Relaxed structures from a DFT study of Sn substituting for Al at the Σ3 (112)[1-10] symmetric tilt grain boundary in CsCl-type NiAl

They can include metastable forms and reference structures, such as a clean host or a free molecule. Learned potentials proposed many of the starting structures, and made any amorphous part.

A periodic cell (Al63Ni64Sn), relaxed in r2SCAN:
128
Lattice="11.455 0 0 0 11.455 0 0 0 11.455" pbc="T T T"
Ni 5.733 8.585 -0.001
Sn 1.431 1.432 1.433
Al 4.341 1.432 1.433
Al 7.159 1.432 1.433
Al 9.976 1.432 1.433
Al 1.431 4.342 1.433
Al 4.305 4.306 1.433
Al 7.159 4.3 1.432
Al 10.012 4.306 1.432
Al 1.431 7.159 1.433
Al 4.299 7.159 1.433
Al 7.159 7.159 1.433
Al 10.018 7.159 1.432
Al 1.431 9.977 1.433
Al 4.305 10.012 1.433
Al 7.159 10.019 1.433
Al 10.012 10.013 1.432
Ni 2.909 2.91 2.911
Ni 5.736 2.87 2.871
Ni 8.582 2.87 2.871
Ni 11.407 2.91 2.911
Ni 2.87 5.736 2.871
Ni 5.733 5.733 2.866
Ni 8.584 5.733 2.866
Ni 11.447 5.736 2.871
Ni 2.87 8.582 2.871
Ni 5.733 8.585 2.866
Ni 8.584 8.585 2.866
Ni 11.447 8.582 2.871
Ni 2.909 11.409 2.911
Ni 5.735 11.448 2.871
Ni 8.582 11.448 2.871
Ni 11.408 11.409 2.911
Al 1.431 1.432 4.343
Al 4.305 1.432 4.307
Al 7.159 1.432 4.301
Al 10.011 1.432 4.307
Al 1.431 4.306 4.307
Al 4.309 4.309 4.31
Al 7.159 4.3 4.301
Al 10.008 4.309 4.31
Al 1.431 7.159 4.301
Al 4.3 7.159 4.301
Al 7.159 7.159 4.299
Al 10.017 7.159 4.301
Al 1.431 10.012 4.307
Al 4.309 10.009 4.31
Al 7.158 10.018 4.301
Al 10.008 10.009 4.311
Ni 2.87 2.87 5.737
Ni 5.733 2.866 5.734
Ni 8.584 2.865 5.735
Ni 11.447 2.87 5.737
Ni 2.865 5.733 5.734
Ni 5.731 5.732 5.733
Ni 8.585 5.732 5.733
Ni 11.452 5.734 5.734
Ni 2.865 8.585 5.734
Ni 5.731 8.586 5.733
Ni 8.585 8.586 5.733
Ni 11.452 8.585 5.734
Ni 2.87 11.448 5.737
Ni 11.447 11.448 5.737
Ni 5.733 11.453 5.734
Ni 8.584 11.453 5.734
Al 1.431 1.432 7.16
Al 4.299 1.432 7.16
Al 7.159 1.432 7.16
Al 10.018 1.432 7.16
Al 1.431 4.3 7.16
Al 4.3 4.301 7.16
Al 7.159 4.299 7.16
Al 10.017 4.301 7.16
Al 1.431 7.159 7.16
Al 4.298 7.159 7.16
Al 7.159 7.159 7.16
Al 10.019 7.159 7.16
Al 1.431 10.018 7.16
Al 4.3 10.018 7.16
Al 7.158 10.02 7.16
Al 10.017 10.018 7.16
Ni 2.87 2.871 8.583
Ni 5.733 2.865 8.586
Ni 8.584 2.865 8.586
Ni 11.447 2.87 8.583
Ni 2.865 5.733 8.586
Ni 5.731 5.732 8.587
Ni 8.585 5.732 8.587
Ni 11.452 5.734 8.586
Ni 2.865 8.585 8.586
Ni 5.731 8.586 8.587
Ni 8.585 8.586 8.587
Ni 11.452 8.585 8.586
Ni 2.87 11.448 8.583
Ni 11.447 11.448 8.583
Ni 5.733 11.453 8.586
Ni 8.584 11.453 8.586
Al 1.431 1.432 9.977
Al 4.306 1.432 10.013
Al 7.158 1.432 10.019
Al 10.011 1.431 10.013
Al 1.431 4.306 10.013
Al 4.309 4.309 10.01
Al 7.159 4.3 10.019
Al 10.008 4.31 10.01
Al 1.431 7.159 10.019
Al 4.3 7.159 10.019
Al 7.158 7.159 10.021
Al 10.017 7.16 10.019
Al 1.431 10.012 10.013
Al 4.309 10.009 10.01
Al 7.158 10.018 10.019
Al 10.008 10.009 10.01
Ni 2.909 2.91 11.409
Ni 5.736 2.87 11.449
Ni 8.582 2.87 11.449
Ni 11.408 2.91 11.409
Ni 2.87 5.736 11.449
Ni 11.447 5.737 11.449
Ni 2.87 8.582 11.449
Ni 11.447 8.582 11.449
Ni 2.909 11.408 11.409
Ni 5.735 11.448 11.449
Ni 8.582 11.448 11.449
Ni 11.408 11.409 11.409
Ni 5.733 5.734 11.454
Ni 8.584 5.734 11.454
Ni 8.584 8.585 11.454

A periodic cell (Al87Ni88Sn), relaxed in r2SCAN with the first 24 atoms held:
176
Lattice="8.0999 4.9602 0 -8.0999 4.9602 0 0 0 25.9508" pbc="T T T"
Al -1.013 0.835 0
Ni -5.063 3.319 0
Ni -1.013 3.319 0
Ni 3.037 3.319 0
Al -5.063 5.794 0
Al -1.012 5.795 0
Al 3.037 5.795 0
Ni -1.012 8.279 0
Al -3.038 2.48 1.306
Al 1.012 2.48 1.306
Ni -7.088 4.926 1.26
Ni -3.038 4.926 1.26
Ni 1.012 4.926 1.26
Ni 5.063 4.926 1.26
Al -3.037 7.44 1.306
Al 1.012 7.44 1.306
Al -3.038 2.48 24.645
Al 1.012 2.48 24.645
Al -3.037 7.44 24.645
Al 1.012 7.44 24.645
Ni -7.088 4.926 24.691
Ni -3.038 4.926 24.691
Ni 1.012 4.926 24.691
Ni 5.063 4.926 24.691
Ni -5.063 6.607 2.349
Ni -1.013 6.607 2.349
Ni -1.014 1.648 2.351
Al -5.063 4.138 2.379
Al -1.013 4.138 2.379
Al 3.037 4.139 2.38
Ni 3.037 6.608 2.351
Al -1.012 9.099 2.38
Al 1.011 0.832 3.556
Ni -3.038 3.328 3.577
Ni 1.011 3.33 3.578
Ni 5.062 3.328 3.575
Al -3.038 5.79 3.552
Al 1.012 5.792 3.556
Al 5.062 5.792 3.557
Ni 1.014 8.29 3.578
Al -1.014 2.493 4.72
Al 3.036 2.493 4.715
Ni -5.062 4.978 4.723
Ni -1.015 4.978 4.723
Ni 3.036 4.977 4.727
Ni 7.088 4.977 4.727
Al -1.012 7.453 4.715
Al 3.038 7.453 4.72
Ni 1.013 1.681 5.874
Al -3.038 4.148 5.9
Al 1.009 4.153 5.901
Al 5.062 4.15 5.897
Ni -3.038 6.636 5.861
Ni 1.01 6.642 5.874
Ni 5.062 6.636 5.878
Al 1.015 9.113 5.901
Al -5.06 5.791 7.049
Al -1.016 5.791 7.049
Al -1.01 0.833 7.055
Ni -5.062 3.304 7.085
Ni -1.014 3.304 7.085
Ni 3.034 3.304 7.073
Al 3.034 5.793 7.055
Ni -1.01 8.264 7.073
Al -3.038 2.489 8.238
Al 1.014 2.495 8.238
Ni -7.079 4.972 8.226
Ni -3.038 4.96 8.223
Ni 1.003 4.972 8.226
Ni 5.062 4.962 8.219
Al -3.038 7.444 8.214
Al 1.01 7.455 8.238
Ni -1.005 1.655 9.386
Al -5.06 4.148 9.403
Al -1.016 4.148 9.403
Al 3.03 4.15 9.391
Ni -5.055 6.611 9.374
Ni -1.022 6.611 9.374
Ni 3.029 6.615 9.386
Al -1.006 9.11 9.39
Ni 5.062 3.302 10.537
Al 5.062 5.819 10.545
Al 1.025 0.849 10.572
Ni -3.038 3.329 10.618
Ni 1.008 3.344 10.613
Al -3.038 5.789 10.573
Al 0.998 5.809 10.572
Ni 1.016 8.304 10.613
Al 3.012 2.475 11.646
Al -0.989 7.435 11.647
Al -1.006 2.504 11.665
Ni -5.059 5.008 11.709
Ni -1.017 5.008 11.709
Ni 2.988 5.029 11.674
Ni 7.136 5.028 11.673
Al 3.029 7.465 11.665
Ni 1.019 1.66 12.973
Al -3.038 4.142 12.975
Al 1.008 4.145 12.975
Sn 5.062 4.148 12.975
Ni -3.04 6.56 12.974
Ni 1.001 6.62 12.974
Ni 5.06 6.689 12.973
Al 1.015 9.105 12.975
Ni -5.06 5.006 14.239
Ni -1.018 5.006 14.239
Al -1.007 2.503 14.285
Al 3.011 2.474 14.304
Ni 2.987 5.026 14.275
Ni 7.135 5.027 14.275
Al -0.99 7.434 14.304
Al 3.028 7.463 14.286
Ni -3.039 3.328 15.332
Ni 1.006 3.343 15.337
Ni 1.015 8.303 15.337
Al 1.025 0.848 15.377
Ni 5.061 3.301 15.413
Al -3.039 5.788 15.377
Al 0.998 5.808 15.378
Al 5.061 5.819 15.404
Al -5.06 4.148 16.546
Al -1.017 4.148 16.546
Ni -1.006 1.655 16.564
Al 3.029 4.15 16.559
Ni -5.055 6.61 16.576
Ni -1.023 6.611 16.577
Ni 3.028 6.615 16.564
Al -1.006 9.11 16.559
Al -3.039 2.489 17.711
Al 1.013 2.494 17.712
Ni -7.079 4.972 17.724
Ni -3.038 4.959 17.727
Ni 1.003 4.972 17.725
Ni 5.062 4.962 17.732
Al -3.039 7.443 17.736
Al 1.009 7.455 17.712
Al -1.01 0.832 18.895
Ni -5.062 3.304 18.865
Ni -1.014 3.304 18.865
Ni 3.034 3.304 18.877
Al -5.061 5.791 18.901
Al -1.016 5.791 18.901
Al 3.033 5.792 18.895
Ni -1.011 8.264 18.877
Al 1.009 4.152 20.049
Al 1.014 9.113 20.049
Ni 1.012 1.681 20.076
Al -3.038 4.147 20.051
Al 5.061 4.15 20.053
Ni -3.039 6.635 20.089
Ni 1.01 6.641 20.076
Ni 5.061 6.635 20.072
Al -1.014 2.492 21.23
Al 3.035 2.492 21.236
Ni -5.062 4.977 21.227
Ni -1.015 4.977 21.227
Ni 3.035 4.977 21.222
Ni 7.088 4.977 21.222
Al -1.012 7.452 21.236
Al 3.037 7.452 21.23
Al 1.011 0.832 22.394
Ni -3.038 3.327 22.373
Ni 1.01 3.329 22.373
Ni 5.062 3.327 22.375
Al -3.038 5.79 22.399
Al 1.012 5.792 22.394
Al 5.062 5.791 22.394
Ni 1.014 8.289 22.372
Ni -1.013 1.647 23.599
Al -5.063 4.137 23.571
Al -1.013 4.137 23.571
Al 3.037 4.138 23.57
Ni -5.063 6.607 23.602
Ni -1.012 6.607 23.601
Ni 3.038 6.607 23.599
Al -1.012 9.099 23.57

A periodic cell (Al87Ni88Sn), relaxed in r2SCAN with the first 24 atoms held:
176
Lattice="8.0999 4.9602 0 -8.0999 4.9602 0 0 0 25.9508" pbc="T T T"
Al -1.013 0.835 0
Ni -5.063 3.319 0
Ni -1.013 3.319 0
Ni 3.037 3.319 0
Al -5.063 5.794 0
Al -1.012 5.795 0
Al 3.037 5.795 0
Ni -1.012 8.279 0
Al -3.038 2.48 1.306
Al 1.012 2.48 1.306
Ni -7.088 4.926 1.26
Ni -3.038 4.926 1.26
Ni 1.012 4.926 1.26
Ni 5.063 4.926 1.26
Al -3.037 7.44 1.306
Al 1.012 7.44 1.306
Al -3.038 2.48 24.645
Al 1.012 2.48 24.645
Al -3.037 7.44 24.645
Al 1.012 7.44 24.645
Ni -7.088 4.926 24.691
Ni -3.038 4.926 24.691
Ni 1.012 4.926 24.691
Ni 5.063 4.926 24.691
Ni -1.013 1.645 2.349
Ni -1.013 6.605 2.35
Al -5.063 4.138 2.381
Al -1.013 4.135 2.376
Al 3.038 4.138 2.381
Ni -5.064 6.608 2.351
Ni 3.038 6.608 2.351
Al -1.013 9.096 2.381
Al 1.011 0.829 3.557
Ni -3.037 3.326 3.575
Ni 1.011 3.326 3.575
Ni 5.062 3.326 3.579
Al -3.04 5.79 3.554
Al 1.014 5.79 3.554
Al 5.062 5.789 3.557
Ni 1.013 8.286 3.579
Al -1.013 2.484 4.714
Al 3.035 2.492 4.72
Ni -5.064 4.977 4.729
Ni -1.013 4.969 4.714
Ni 3.037 4.977 4.729
Ni 7.087 4.968 4.729
Al -1.013 7.447 4.716
Al 3.039 7.452 4.72
Ni 1.01 1.673 5.876
Al -3.037 4.146 5.896
Al 1.011 4.146 5.896
Al 5.06 4.147 5.905
Ni -3.041 6.635 5.869
Ni 1.014 6.636 5.87
Ni 5.063 6.634 5.876
Al 1.014 9.107 5.905
Al -1.013 5.779 7.033
Al -1.013 0.821 7.053
Ni -5.056 3.308 7.084
Ni -1.013 3.286 7.07
Ni 3.03 3.308 7.084
Al -5.063 5.794 7.056
Al 3.036 5.794 7.056
Ni -1.013 8.252 7.077
Al -3.035 2.483 8.238
Al 1.009 2.483 8.238
Ni -7.081 4.964 8.232
Ni -3.035 4.961 8.216
Ni 1.009 4.961 8.216
Ni 5.056 4.964 8.232
Al -3.042 7.446 8.236
Al 1.016 7.446 8.236
Ni -1.013 6.562 9.326
Ni -1.014 1.635 9.386
Al -1.013 4.119 9.38
Al -5.05 4.151 9.4
Al 3.024 4.151 9.4
Ni -5.071 6.62 9.392
Ni 3.044 6.619 9.391
Al -1.013 9.113 9.379
Al 1.014 0.838 10.587
Ni -3.035 3.318 10.613
Ni 1.009 3.318 10.614
Ni 4.992 3.35 10.595
Al -3.067 5.769 10.564
Al 1.041 5.769 10.564
Al 5.059 5.798 10.587
Ni 1.082 8.309 10.595
Al -1.014 2.48 11.665
Al 3.017 2.49 11.678
Ni -1.012 4.904 11.67
Ni -5.062 5.004 11.718
Ni 3.036 5.005 11.719
Ni 7.086 5.052 11.72
Sn -1.014 7.43 11.722
Al 3.056 7.45 11.678
Ni 1.007 1.658 12.983
Al -3.034 4.137 12.978
Al 1.007 4.136 12.979
Al 5.019 4.166 13.005
Ni -3.124 6.605 13.03
Ni 1.093 6.604 13.03
Ni 5.064 6.618 12.983
Al 1.054 9.126 13.004
Ni -1.014 5.02 14.246
Al -1.014 2.501 14.284
Al 3.016 2.513 14.299
Ni -5.047 5.029 14.251
Ni 3.018 5.029 14.252
Ni 7.086 5.012 14.251
Al 3.055 7.473 14.299
Al -1.014 7.469 14.386
Ni -3.031 3.337 15.342
Ni 1.002 3.337 15.342
Ni 5.043 3.345 15.346
Ni 1.028 8.306 15.345
Al 1.011 0.848 15.373
Al -3.035 5.806 15.39
Al 1.007 5.806 15.39
Al 5.061 5.809 15.373
Ni -1.014 1.662 16.566
Al -5.056 4.16 16.553
Al -1.014 4.151 16.552
Al 3.028 4.16 16.553
Ni -5.066 6.623 16.572
Ni -1.014 6.602 16.606
Ni 3.037 6.623 16.572
Al -1.014 9.12 16.56
Al -3.037 2.496 17.713
Al 1.01 2.496 17.713
Ni -7.084 4.974 17.721
Ni -3.035 4.973 17.731
Ni 1.008 4.973 17.731
Ni 5.058 4.974 17.721
Al -3.042 7.459 17.719
Al 1.014 7.459 17.718
Al -1.014 0.835 18.895
Ni -5.058 3.312 18.87
Ni -1.013 3.305 18.872
Ni 3.032 3.312 18.87
Al -5.063 5.799 18.898
Al -1.014 5.793 18.913
Al 3.036 5.799 18.898
Ni -1.013 8.267 18.874
Al 5.06 4.155 20.049
Al 1.013 9.115 20.048
Ni 1.01 1.682 20.077
Al -3.037 4.154 20.053
Al 1.01 4.154 20.053
Ni -3.041 6.644 20.082
Ni 1.013 6.643 20.081
Ni 5.062 6.642 20.076
Al -1.013 2.493 21.234
Al 3.035 2.496 21.233
Ni -5.064 4.981 21.224
Ni -1.014 4.977 21.232
Ni 3.036 4.981 21.224
Ni 7.086 4.979 21.222
Al -1.013 7.455 21.235
Al 3.038 7.456 21.233
Al 1.011 0.833 22.394
Ni -3.037 3.33 22.375
Ni 1.011 3.33 22.375
Ni 5.061 3.33 22.373
Al -3.039 5.793 22.397
Al 1.013 5.793 22.397
Al 5.062 5.793 22.394
Ni 1.013 8.29 22.373
Ni -1.013 1.647 23.6
Al -5.063 4.139 23.571
Al -1.013 4.138 23.573
Al 3.037 4.139 23.571
Ni -5.063 6.609 23.6
Ni -1.013 6.608 23.601
Ni 3.038 6.609 23.6
Al -1.013 9.099 23.57

A periodic cell (Al87Ni88Sn), relaxed in r2SCAN with the first 24 atoms held:
176
Lattice="8.0999 4.9602 0 -8.0999 4.9602 0 0 0 25.9508" pbc="T T T"
Al -1.013 0.835 0
Ni -5.063 3.319 0
Ni -1.013 3.319 0
Ni 3.037 3.319 0
Al -5.063 5.794 0
Al -1.012 5.795 0
Al 3.037 5.795 0
Ni -1.012 8.279 0
Al -3.038 2.48 1.306
Al 1.012 2.48 1.306
Ni -7.088 4.926 1.26
Ni -3.038 4.926 1.26
Ni 1.012 4.926 1.26
Ni 5.063 4.926 1.26
Al -3.037 7.44 1.306
Al 1.012 7.44 1.306
Al -3.038 2.48 24.645
Al 1.012 2.48 24.645
Al -3.037 7.44 24.645
Al 1.012 7.44 24.645
Ni -7.088 4.926 24.691
Ni -3.038 4.926 24.691
Ni 1.012 4.926 24.691
Ni 5.063 4.926 24.691
Ni -1.015 1.649 2.349
Ni 3.038 6.609 2.349
Al -5.064 4.14 2.377
Al -1.012 4.14 2.377
Al 3.038 4.14 2.381
Ni -5.064 6.609 2.352
Ni -1.012 6.609 2.352
Al -1.013 9.1 2.381
Al 1.009 0.837 3.555
Ni -3.038 3.329 3.569
Ni 1.011 3.334 3.578
Ni 5.062 3.327 3.582
Al -3.039 5.794 3.553
Al 1.015 5.797 3.555
Al 5.062 5.792 3.554
Ni 1.013 8.294 3.578
Al -1.015 2.498 4.713
Al 3.034 2.499 4.721
Ni -5.068 4.984 4.719
Ni -1.01 4.984 4.719
Ni 3.038 4.983 4.73
Ni 7.085 4.982 4.73
Al -1.01 7.46 4.721
Al 3.039 7.458 4.713
Ni 1.003 1.694 5.872
Al -3.038 4.154 5.877
Al 1.011 4.165 5.901
Al 5.062 4.158 5.902
Ni -3.038 6.644 5.868
Ni 5.061 6.641 5.87
Ni 1.021 6.654 5.872
Al 1.013 9.125 5.901
Al -5.071 5.806 7.048
Al -1.005 5.806 7.048
Al -1.018 0.843 7.057
Ni -5.057 3.315 7.07
Ni -1.019 3.315 7.07
Ni 3.029 3.322 7.086
Al 3.042 5.803 7.056
Ni -1.005 8.283 7.086
Al -3.038 2.495 8.235
Al 0.996 2.507 8.232
Ni -7.098 4.988 8.229
Ni -3.038 4.957 8.153
Ni 1.022 4.987 8.229
Ni 5.062 4.976 8.232
Al -3.038 7.478 8.213
Al 1.027 7.468 8.232
Ni -1.022 1.658 9.392
Al -5.091 4.134 9.389
Al -0.984 4.134 9.388
Al 3.036 4.158 9.413
Ni -5.134 6.638 9.37
Ni -0.943 6.638 9.369
Ni 3.045 6.617 9.391
Al -1.012 9.118 9.413
Al 0.99 0.844 10.59
Ni -3.037 3.254 10.624
Ni 1.008 3.335 10.62
Ni 5.062 3.397 10.647
Sn -3.038 5.798 10.595
Al 1.034 5.804 10.589
Al 5.062 5.8 10.593
Ni 1.017 8.295 10.62
Al -1.007 2.492 11.68
Al 3.001 2.526 11.696
Ni -5.141 4.99 11.747
Ni -0.934 4.989 11.747
Ni 3.042 5.012 11.728
Ni 7.082 5.013 11.729
Al -0.978 7.487 11.695
Al 3.031 7.453 11.68
Ni 1.002 1.646 12.988
Al -3.039 4.112 13.022
Al 1.02 4.132 12.998
Al 5.061 4.143 12.999
Ni 1.017 6.606 12.987
Ni 5.06 6.611 12.985
Al 1.003 9.092 12.998
Ni -3.041 6.624 13.065
Al -1.014 2.487 14.295
Al 3.029 2.484 14.305
Ni -5.058 4.999 14.26
Ni -1.021 4.999 14.259
Ni 3.034 5.002 14.251
Ni 7.088 5.002 14.251
Al -1.008 7.444 14.304
Al 3.035 7.447 14.295
Ni 1.007 3.32 15.346
Ni 5.061 3.318 15.343
Ni 1.014 8.28 15.345
Al 1.011 0.829 15.376
Ni -3.039 3.313 15.359
Al -3.039 5.786 15.395
Al 1.011 5.79 15.376
Al 5.061 5.788 15.372
Al 3.036 4.138 16.55
Al -1.013 9.098 16.55
Ni -1.016 1.642 16.571
Al -5.065 4.137 16.555
Al -1.013 4.138 16.555
Ni -5.068 6.601 16.577
Ni -1.01 6.601 16.576
Ni 3.037 6.602 16.57
Al -3.039 2.476 17.718
Al 1.009 2.48 17.715
Ni -7.09 4.956 17.724
Ni -3.038 4.952 17.731
Ni 1.013 4.956 17.724
Ni 5.061 4.953 17.72
Al -3.039 7.439 17.715
Al 1.013 7.44 17.715
Al -1.015 0.822 18.897
Ni -5.063 3.294 18.872
Ni -1.014 3.294 18.872
Ni 3.036 3.294 18.868
Al -5.065 5.782 18.9
Al -1.012 5.782 18.9
Al 3.037 5.782 18.897
Ni -1.013 8.255 18.868
Al 1.012 4.144 20.049
Al 5.061 4.143 20.048
Al 1.011 9.104 20.049
Ni 1.01 1.672 20.078
Al -3.039 4.143 20.053
Ni -3.039 6.631 20.078
Ni 1.013 6.632 20.078
Ni 5.061 6.631 20.079
Al -1.014 2.486 21.234
Al 3.036 2.487 21.232
Ni -5.064 4.971 21.225
Ni -1.013 4.971 21.225
Ni 3.037 4.971 21.223
Ni 7.085 4.971 21.223
Al -1.013 7.447 21.232
Al 3.037 7.447 21.234
Al 1.011 0.828 22.395
Ni -3.038 3.325 22.375
Ni 1.012 3.325 22.373
Ni 5.062 3.325 22.373
Al -3.038 5.788 22.395
Al 1.012 5.788 22.395
Al 5.062 5.787 22.395
Ni 1.012 8.285 22.373
Ni -1.013 1.645 23.601
Al -5.063 4.136 23.571
Al -1.013 4.136 23.571
Al 3.037 4.136 23.57
Ni -5.063 6.606 23.601
Ni -1.012 6.606 23.6
Ni 3.037 6.606 23.601
Al -1.013 9.096 23.57

A periodic cell (Al87Ni88Sn), relaxed in r2SCAN with the first 24 atoms held:
176
Lattice="8.0999 4.9602 0 -8.0999 4.9602 0 0 0 25.9508" pbc="T T T"
Al -1.013 0.835 0
Ni -5.063 3.319 0
Ni -1.013 3.319 0
Ni 3.037 3.319 0
Al -5.063 5.794 0
Al -1.012 5.795 0
Al 3.037 5.795 0
Ni -1.012 8.279 0
Al -3.038 2.48 1.306
Al 1.012 2.48 1.306
Ni -7.088 4.926 1.26
Ni -3.038 4.926 1.26
Ni 1.012 4.926 1.26
Ni 5.063 4.926 1.26
Al -3.037 7.44 1.306
Al 1.012 7.44 1.306
Al -3.038 2.48 24.645
Al 1.012 2.48 24.645
Al -3.037 7.44 24.645
Al 1.012 7.44 24.645
Ni -7.088 4.926 24.691
Ni -3.038 4.926 24.691
Ni 1.012 4.926 24.691
Ni 5.063 4.926 24.691
Ni -1.013 6.604 2.341
Ni -1.013 1.644 2.356
Al -5.061 4.142 2.379
Al -1.013 4.136 2.379
Al 3.036 4.141 2.379
Ni -5.061 6.611 2.352
Ni 3.035 6.611 2.352
Al -1.013 9.098 2.376
Al 1.015 0.836 3.557
Ni -3.037 3.33 3.583
Ni 1.012 3.33 3.583
Ni 5.059 3.333 3.571
Al -3.035 5.794 3.552
Al 1.008 5.794 3.552
Al 5.058 5.795 3.557
Ni 1.016 8.293 3.571
Al -1.013 2.497 4.719
Al 3.039 2.505 4.719
Ni -5.053 4.991 4.724
Ni -1.014 4.973 4.726
Ni 3.026 4.991 4.724
Ni 7.087 4.978 4.718
Al -1.013 7.45 4.694
Al 3.035 7.465 4.72
Ni 1.02 1.693 5.878
Al -3.035 4.161 5.906
Al 1.008 4.16 5.906
Al 5.054 4.161 5.892
Ni -3.032 6.648 5.863
Ni 1.006 6.648 5.864
Ni 5.053 6.653 5.878
Al 1.02 9.121 5.892
Al -1.013 0.862 7.027
Al -5.046 5.809 7.05
Al 3.02 5.809 7.05
Ni -1.013 8.244 7.004
Ni -5.056 3.326 7.088
Ni -1.013 3.314 7.088
Ni 3.029 3.326 7.088
Al -1.013 5.79 7.054
Al -3.044 2.501 8.25
Al 1.017 2.501 8.25
Ni -7.022 5.001 8.195
Ni -3.037 4.969 8.24
Ni 1.011 4.969 8.241
Ni 4.996 5.001 8.196
Al -3.066 7.433 8.227
Al 1.04 7.433 8.227
Ni -1.014 1.723 9.403
Al -5.058 4.144 9.422
Al -1.013 4.146 9.419
Al 3.032 4.144 9.422
Ni -1.013 6.546 9.397
Ni -5.061 6.609 9.402
Ni 3.034 6.609 9.402
Sn -1.013 9.107 9.413
Al 1.04 0.852 10.621
Ni -3.037 3.322 10.634
Ni 1.012 3.323 10.635
Al -3.041 5.787 10.603
Al 1.014 5.787 10.603
Al 5.033 5.812 10.621
Ni 5.01 3.296 10.679
Ni 1.064 8.256 10.678
Al -1.013 2.506 11.691
Al 3.021 2.474 11.697
Ni -5.055 4.985 11.731
Ni -1.013 4.992 11.728
Ni 3.03 4.985 11.731
Al -1.014 7.413 11.718
Al 3.052 7.435 11.697
Ni 7.087 5.043 11.801
Ni 1.006 1.651 13.001
Al -3.036 4.135 12.995
Al 1.01 4.135 12.995
Al 5.056 4.133 13.005
Ni -3.047 6.607 12.994
Ni 1.016 6.607 12.994
Ni 5.063 6.611 13.001
Al 1.017 9.093 13.005
Ni -1.014 5.007 14.248
Al -1.014 2.488 14.301
Al 3.034 2.496 14.304
Ni -5.062 5.011 14.252
Ni 3.034 5.011 14.253
Ni 7.086 5 14.273
Al -1.014 7.453 14.311
Al 3.037 7.456 14.304
Ni -3.037 3.325 15.347
Ni 1.009 3.325 15.347
Al 1.013 0.834 15.381
Ni 5.059 3.325 15.354
Al -3.038 5.794 15.376
Al 1.01 5.794 15.376
Al 5.059 5.794 15.381
Ni 1.013 8.285 15.354
Ni -1.014 1.644 16.575
Al -5.062 4.144 16.552
Al -1.014 4.142 16.55
Al 3.034 4.144 16.552
Ni -5.063 6.607 16.575
Ni -1.014 6.603 16.578
Ni 3.034 6.607 16.575
Al -1.014 9.101 16.562
Al -3.039 2.483 17.715
Al 1.011 2.483 17.715
Ni -7.086 4.959 17.727
Ni -3.037 4.959 17.724
Ni 1.01 4.959 17.724
Ni 5.059 4.959 17.727
Al -3.039 7.443 17.718
Al 1.011 7.443 17.718
Al -1.014 0.825 18.9
Ni -5.063 3.299 18.87
Ni -1.013 3.297 18.869
Ni 3.036 3.299 18.871
Al -5.062 5.787 18.899
Al -1.014 5.785 18.9
Al 3.035 5.787 18.899
Ni -1.013 8.257 18.875
Al -3.038 4.146 20.05
Al 1.011 4.146 20.05
Ni 1.012 1.674 20.078
Al 5.061 4.146 20.051
Ni -3.039 6.634 20.08
Ni 1.011 6.634 20.079
Ni 5.061 6.635 20.078
Al 1.012 9.106 20.051
Al -1.013 2.488 21.233
Al 3.036 2.489 21.233
Ni -5.063 4.973 21.224
Ni -1.014 4.973 21.225
Ni 3.035 4.973 21.224
Ni 7.086 4.972 21.224
Al -1.013 7.448 21.235
Al 3.037 7.449 21.233
Al 1.012 0.829 22.395
Ni -3.038 3.326 22.374
Ni 1.012 3.326 22.374
Ni 5.061 3.326 22.374
Al -3.038 5.789 22.396
Al 1.012 5.789 22.396
Al 5.062 5.789 22.395
Ni 1.013 8.286 22.374
Ni -1.013 1.646 23.6
Al -5.063 4.137 23.571
Al -1.013 4.137 23.571
Al 3.037 4.137 23.571
Ni -5.063 6.607 23.601
Ni -1.013 6.606 23.602
Ni 3.037 6.607 23.601
Al -1.013 9.097 23.571
